Relaxed structures: In0.9375Ga0.0625As/In0.75Al0.25P on In0.75Al0.25As(001)

Each layer is strained to the substrate's lattice, and an alloy is one quasirandom cell.

Bulk In0.75Al0.25P, strained in its (001) plane (4 Al, 12 In and 16 P atoms), relaxed in r2SCAN+rVV10:
32
Lattice="8.4584 0 0 0 8.4584 0 0 0 11.0754" pbc="T T T"
In 4.246 0.02 0.667
In 8.44 0.021 0.653
Al 4.248 4.213 0.673
In 8.441 4.21 0.656
P 2.227 4.217 1.985
P 6.232 4.23 2.016
P 2.122 0.007 2.071
P 6.337 8.457 2.103
In 2.174 2.132 3.482
In 6.286 2.134 3.491
In 2.176 6.323 3.49
In 6.29 6.323 3.498
P 0.002 2.123 4.819
P 8.453 6.335 4.851
P 4.228 2.113 5.026
P 4.244 6.344 5.056
Al 4.244 0.018 6.273
In 8.437 0.018 6.26
Al 4.245 4.21 6.263
In 8.437 4.212 6.253
P 2.216 4.228 7.52
P 2.225 0.001 7.554
P 6.225 0.103 7.642
P 6.237 4.126 7.609
In 2.168 2.133 8.972
Al 6.288 2.135 8.971
In 2.172 6.325 8.97
In 6.289 6.326 8.969
P 8.355 2.117 10.234
P 0.001 6.344 10.321
P 4.334 2.22 10.385
P 4.232 6.24 10.475

A superlattice of the two layers (5 Al, 24 As, 1 Ga, 42 In and 24 P atoms), relaxed in r2SCAN:
96
Lattice="8.4584 0 0 0 8.4584 0 0 0 35.0621" pbc="T T T"
In 0.008 4.231 0.814
In 4.221 4.229 0.825
In 0.008 8.456 0.774
In 4.221 8.457 0.815
As 6.355 0.002 2.326
As 6.347 4.226 2.344
As 2.103 0.011 2.352
As 2.111 4.217 2.37
In 2.111 2.11 3.924
In 6.349 2.11 3.881
In 2.111 6.348 3.88
In 6.348 6.347 3.867
As 4.253 2.112 5.45
As 4.235 6.346 5.405
As 8.454 6.345 5.414
As 8.436 2.113 5.459
In 4.256 4.251 6.971
In 8.433 4.251 6.977
In 4.256 8.437 6.972
In 8.433 8.437 6.977
As 2.117 0 8.469
As 2.116 4.229 8.473
As 6.344 4.329 8.569
As 6.343 8.359 8.566
In 2.114 2.111 10.002
In 6.346 2.112 10.003
In 2.114 6.347 10.002
Ga 6.346 6.347 10.003
As 4.329 6.349 11.436
As 8.36 6.355 11.444
As 0 2.104 11.539
As 4.23 2.11 11.531
In 4.252 4.255 13.018
In 8.437 4.254 13.019
In 4.252 8.433 13.035
In 8.437 8.434 13.06
As 2.115 4.252 14.532
As 6.345 4.234 14.58
As 2.13 8.437 14.575
As 6.33 8.454 14.623
In 2.136 2.136 16.084
In 6.323 2.135 16.135
In 2.137 6.325 16.124
In 6.322 6.324 16.144
As 0.016 2.113 17.626
As 0.007 6.345 17.637
As 4.214 2.226 17.695
As 4.223 6.234 17.707
In 4.222 0.001 19.11
Al 4.222 4.23 19.142
In 0.007 0 19.169
In 0.006 4.229 19.163
P 2.239 4.24 20.495
P 6.219 4.23 20.47
P 2.141 8.447 20.579
P 6.317 8.456 20.555
In 6.275 2.132 21.949
In 2.183 2.131 21.959
In 2.185 6.326 22.004
In 6.278 6.326 21.961
P 8.455 2.125 23.275
P 8.44 6.335 23.322
P 4.232 2.114 23.5
P 4.257 6.344 23.544
Al 4.247 0.021 24.741
In 8.431 0.022 24.72
Al 4.248 4.208 24.732
In 8.431 4.209 24.716
P 2.225 0.001 26.008
P 2.216 4.228 25.976
P 6.223 0.105 26.103
P 6.235 4.124 26.071
In 2.173 2.132 27.421
Al 6.285 2.134 27.421
In 2.178 6.326 27.421
In 6.284 6.327 27.42
P 8.354 2.116 28.661
P 4.337 2.218 28.839
P 0 6.345 28.754
P 4.232 6.242 28.935
In 8.435 0.025 30.147
In 8.437 4.206 30.145
In 4.251 0.024 30.203
Al 4.251 4.209 30.198
P 2.209 4.205 31.475
P 6.25 4.225 31.525
P 2.101 0.019 31.571
P 6.357 0.002 31.624
In 2.13 6.317 32.949
In 2.129 2.138 32.989
In 6.332 2.14 33.01
In 6.332 6.317 33.002
P 0.007 2.136 34.417
P 4.223 2.118 34.45
P 0.017 6.322 34.404
P 4.214 6.339 34.438
